Relaxed structures: Cmc21 Si2N2O(110) on R-3m CdCN2(01-12)

3 cells of Si2N2O(110) on 4 of CdCN2(01-12), with [1-10] along [01-1-1]; the film is strained by +1.1% and −2.9% in the plane and +0.1% along its normal. The learned potential PET-MAD placed the film on the substrate, for up to three pairs of terminations. DFT then relaxed up to 6 Å on each side of the interface, with the rest of the substrate held and the rest of the film rigid, and the same atoms of each slab alone.

The interface (28 C, 28 Cd, 104 N, 24 O and 48 Si atoms), relaxed in r2SCAN+rVV10:
232
Lattice="0 5.2726 0 -14.1315 0 0 0 0 50.4" pbc="T T F"
N -12.362 1.879 6.912
N -8.829 1.879 6.912
N -5.296 1.879 6.912
N -1.763 1.879 6.912
C -12.362 0.704 7.224
C -8.829 0.704 7.224
C -5.296 0.704 7.224
C -1.764 0.704 7.224
Cd -14.128 3.27 7.311
Cd -10.595 3.27 7.311
Cd -7.062 3.27 7.311
Cd -3.53 3.27 7.311
N -12.363 4.783 7.561
N -8.83 4.783 7.561
N -5.297 4.783 7.561
N -1.764 4.783 7.561
N -10.6 3.132 9.663
N -7.067 3.132 9.663
N -3.534 3.132 9.663
N -0.001 3.132 9.663
Cd -12.366 4.621 10
Cd -8.833 4.621 10
Cd -5.3 4.621 10
Cd -1.767 4.621 10
C -10.599 1.978 10.071
C -7.066 1.978 10.071
C -3.533 1.978 10.071
C 0 1.978 10.071
N -10.598 0.822 10.478
N -7.065 0.822 10.478
N -3.532 0.822 10.478
N 0.001 0.822 10.478
N -12.365 4.309 12.361
N -8.832 4.309 12.361
N -5.299 4.309 12.361
N -1.766 4.309 12.361
Cd -10.599 0.538 12.836
Cd -7.066 0.538 12.836
Cd -3.533 0.538 12.836
Cd 0 0.538 12.836
C -12.365 3.175 12.836
C -8.832 3.175 12.836
C -5.299 3.175 12.836
C -1.766 3.175 12.836
N -12.365 2.04 13.312
N -8.832 2.04 13.312
N -5.299 2.04 13.312
N -1.766 2.04 13.312
N -10.599 0.22 15.182
N -7.066 0.22 15.182
N -3.533 0.22 15.182
N 0 0.22 15.182
Cd -12.365 1.722 15.658
Cd -8.832 1.722 15.658
Cd -5.299 1.722 15.658
Cd -1.766 1.722 15.658
C -10.599 4.358 15.658
C -7.066 4.358 15.658
C -3.533 4.358 15.658
C 0 4.358 15.658
N -10.599 3.224 16.134
N -7.066 3.224 16.134
N -3.533 3.224 16.134
N 0 3.224 16.134
N -12.365 1.403 18.003
N -8.832 1.403 18.003
N -5.299 1.403 18.003
N -1.766 1.403 18.003
C -12.365 0.269 18.479
C -8.832 0.269 18.479
C -5.299 0.269 18.479
C -1.766 0.269 18.479
Cd -10.599 2.905 18.479
Cd -7.066 2.905 18.479
Cd -3.533 2.905 18.479
Cd 0 2.905 18.479
N -12.365 4.407 18.955
N -8.832 4.407 18.955
N -5.299 4.407 18.955
N -1.766 4.407 18.955
N -10.637 2.606 20.804
N -7.009 2.684 20.793
N -3.497 2.655 20.943
N -0.056 2.54 20.95
C -10.72 1.43 21.129
C -6.949 1.495 21.124
Cd -12.433 4.013 21.243
Cd -8.715 4.23 21.221
Cd -5.261 4.136 21.345
N -6.896 0.328 21.445
Cd -1.778 4.176 21.389
N -10.78 0.246 21.453
C -14.128 1.439 21.494
C -3.481 1.553 21.493
N -14.078 0.324 22.024
N -3.461 0.447 22.031
N -8.808 1.448 23.221
C -8.819 2.617 23.44
N -8.83 3.863 23.548
Cd -10.54 5.212 23.689
N -12.31 3.617 23.794
N -1.816 3.89 23.826
N -5.469 3.962 23.776
C -5.732 2.858 24.193
C -11.786 2.662 24.332
C -1.73 2.762 24.265
Cd -3.601 0.097 24.383
Cd -13.93 5.14 24.359
Cd -7.527 0.091 24.518
N -1.623 1.623 24.738
N -5.989 1.741 24.673
N -11.218 1.689 24.826
N -13.563 1.032 26.19
N -8.774 1.102 26.197
N -3.981 1.121 26.288
Si -10.347 1.609 26.385
Si -5.561 1.607 26.393
Si -0.986 1.583 26.423
O -10.656 3.13 26.866
O -5.959 3.091 26.902
O -1.256 3.118 26.877
N -6.404 0.425 27.324
N -11.126 0.457 27.401
N -1.693 0.449 27.491
Si -12.799 0.659 27.668
Si -8.073 0.699 27.68
Si -3.35 0.664 27.78
Si -10.393 4.284 27.986
Si -5.689 4.268 27.99
Si -0.973 4.257 28.016
N -13.45 4.469 28.307
N -8.739 4.502 28.31
N -4.034 4.457 28.322
O -13.052 1.848 28.772
O -8.274 1.853 28.825
O -3.638 1.817 28.903
Si -12.748 3.325 29.382
Si -3.34 3.328 29.418
Si -8.043 3.357 29.391
N -11.092 3.729 29.46
N -1.679 3.714 29.479
N -6.391 3.769 29.471
N -13.445 3.493 30.951
N -8.739 3.506 30.958
N -4.031 3.518 30.972
Si -10.394 3.905 31.02
Si -5.686 3.91 31.027
Si -0.967 3.902 31.028
O -10.659 0.149 31.544
O -5.949 0.149 31.544
O -1.238 0.149 31.544
N -11.094 2.783 32.13
N -6.383 2.783 32.13
N -1.673 2.783 32.13
Si -12.749 3.011 32.455
Si -8.039 3.011 32.455
Si -3.328 3.011 32.455
Si -10.392 1.306 32.654
Si -5.682 1.306 32.654
Si -0.971 1.306 32.654
N -13.448 1.534 32.98
N -8.737 1.534 32.98
N -4.027 1.534 32.98
O -13.015 4.167 33.564
O -8.305 4.167 33.564
O -3.594 4.167 33.564
Si -12.749 0.411 34.085
Si -8.038 0.411 34.085
Si -3.328 0.411 34.085
N -11.094 0.803 34.144
N -6.384 0.803 34.144
N -1.673 0.803 34.144
N -13.45 0.593 35.639
N -8.74 0.593 35.639
N -4.029 0.593 35.639
Si -10.393 0.986 35.699
Si -5.683 0.986 35.699
Si -0.972 0.986 35.699
O -10.659 2.503 36.218
O -5.949 2.503 36.218
O -1.238 2.503 36.218
N -11.094 5.137 36.805
N -6.383 5.137 36.805
N -1.673 5.137 36.805
Si -12.749 0.093 37.129
Si -8.039 0.093 37.129
Si -3.328 0.093 37.129
Si -10.392 3.66 37.329
Si -5.682 3.66 37.329
Si -0.971 3.66 37.329
N -13.448 3.889 37.655
N -8.737 3.889 37.655
N -4.027 3.889 37.655
O -13.015 1.249 38.239
O -8.305 1.249 38.239
O -3.594 1.249 38.239
Si -12.744 2.765 38.755
Si -8.034 2.765 38.755
Si -3.324 2.765 38.755
N -11.087 3.137 38.813
N -6.376 3.137 38.813
N -1.666 3.137 38.813
N -13.442 2.969 40.311
N -8.731 2.969 40.311
N -4.021 2.969 40.311
Si -10.394 3.357 40.367
Si -5.684 3.357 40.367
Si -0.973 3.357 40.367
O -10.663 4.897 40.818
O -5.952 4.897 40.818
O -1.242 4.897 40.818
N -11.085 2.239 41.493
N -6.374 2.239 41.493
N -1.664 2.239 41.493
Si -12.75 2.424 41.783
Si -8.039 2.424 41.783
Si -3.329 2.424 41.783
Si -10.422 0.72 42.04
Si -5.712 0.72 42.04
Si -1.002 0.72 42.04
N -13.451 0.935 42.26
N -8.74 0.935 42.26
N -4.03 0.935 42.26
O -13.149 3.548 42.929
O -8.439 3.548 42.929
O -3.728 3.548 42.929
Si -12.561 5.029 43.044
Si -7.85 5.029 43.044
Si -3.14 5.029 43.044
N -11.062 0.131 43.469
N -6.351 0.131 43.469
N -1.641 0.131 43.469

The strained slab of Cmc21 Si2N2O(110) alone (48 N, 24 O and 48 Si atoms), relaxed in r2SCAN+rVV10:
120
Lattice="0 5.2726 0 -14.1315 0 0 0 0 30.24" pbc="T T F"
N -13.408 1.247 6.539
N -8.697 1.247 6.539
N -3.986 1.247 6.539
Si -10.197 1.618 6.953
Si -5.487 1.618 6.953
Si -0.776 1.618 6.953
O -10.787 3.098 7.077
O -6.076 3.098 7.077
O -1.365 3.098 7.077
N -11.087 0.433 7.731
N -6.376 0.433 7.731
N -1.666 0.433 7.731
Si -12.768 0.656 7.965
Si -8.058 0.656 7.965
Si -3.347 0.656 7.965
Si -10.384 4.222 8.224
Si -5.674 4.222 8.224
Si -0.963 4.222 8.224
N -13.429 4.403 8.506
N -8.719 4.402 8.506
N -4.008 4.403 8.506
O -12.992 1.745 9.196
O -8.281 1.745 9.196
O -3.571 1.745 9.196
Si -12.737 3.289 9.64
Si -8.027 3.289 9.64
Si -3.316 3.289 9.64
N -11.074 3.687 9.698
N -6.364 3.687 9.698
N -1.653 3.687 9.698
N -13.431 3.511 11.195
N -8.721 3.511 11.195
N -4.01 3.511 11.195
Si -10.377 3.891 11.258
Si -5.667 3.891 11.258
Si -0.956 3.891 11.258
O -10.648 0.134 11.772
O -5.938 0.134 11.772
O -1.227 0.134 11.772
N -11.082 2.768 12.358
N -6.372 2.768 12.358
N -1.661 2.768 12.358
Si -12.738 2.996 12.683
Si -8.027 2.996 12.683
Si -3.317 2.996 12.683
Si -10.381 1.29 12.883
Si -5.67 1.29 12.883
Si -0.96 1.29 12.883
N -13.437 1.519 13.208
N -8.726 1.519 13.208
N -4.016 1.519 13.208
O -13.004 4.152 13.793
O -8.293 4.152 13.793
O -3.583 4.152 13.793
Si -12.737 0.396 14.314
Si -8.027 0.396 14.314
Si -3.316 0.396 14.314
N -11.083 0.788 14.373
N -6.372 0.788 14.373
N -1.662 0.788 14.373
N -13.439 0.578 15.867
N -8.729 0.578 15.867
N -4.018 0.578 15.867
Si -10.382 0.971 15.927
Si -5.671 0.971 15.927
Si -0.961 0.971 15.927
O -10.648 2.488 16.447
O -5.938 2.488 16.447
O -1.227 2.488 16.447
N -11.082 5.122 17.033
N -6.372 5.122 17.033
N -1.661 5.122 17.033
Si -12.738 0.078 17.358
Si -8.027 0.078 17.358
Si -3.317 0.078 17.358
Si -10.381 3.645 17.558
Si -5.67 3.645 17.558
Si -0.96 3.645 17.558
N -13.437 3.873 17.883
N -8.726 3.873 17.883
N -4.016 3.873 17.883
O -13.004 1.234 18.468
O -8.293 1.234 18.468
O -3.583 1.234 18.468
Si -12.733 2.75 18.983
Si -8.023 2.75 18.983
Si -3.312 2.75 18.983
N -11.075 3.122 19.041
N -6.365 3.122 19.041
N -1.655 3.122 19.041
N -13.43 2.954 20.539
N -8.72 2.954 20.539
N -4.009 2.954 20.539
Si -10.383 3.342 20.596
Si -5.672 3.342 20.596
Si -0.962 3.342 20.596
O -10.652 4.882 21.046
O -5.941 4.882 21.046
O -1.23 4.882 21.046
N -11.073 2.224 21.722
N -6.363 2.224 21.722
N -1.652 2.224 21.722
Si -12.738 2.409 22.011
Si -8.028 2.409 22.011
Si -3.317 2.409 22.011
Si -10.411 0.705 22.269
Si -5.701 0.705 22.269
Si -0.99 0.705 22.269
N -13.439 0.92 22.489
N -8.729 0.92 22.489
N -4.018 0.92 22.489
O -13.138 3.532 23.157
O -8.427 3.532 23.157
O -3.717 3.532 23.157
Si -12.549 5.014 23.272
Si -7.839 5.014 23.272
Si -3.128 5.014 23.272
N -11.05 0.116 23.697
N -6.34 0.116 23.697
N -1.63 0.116 23.697
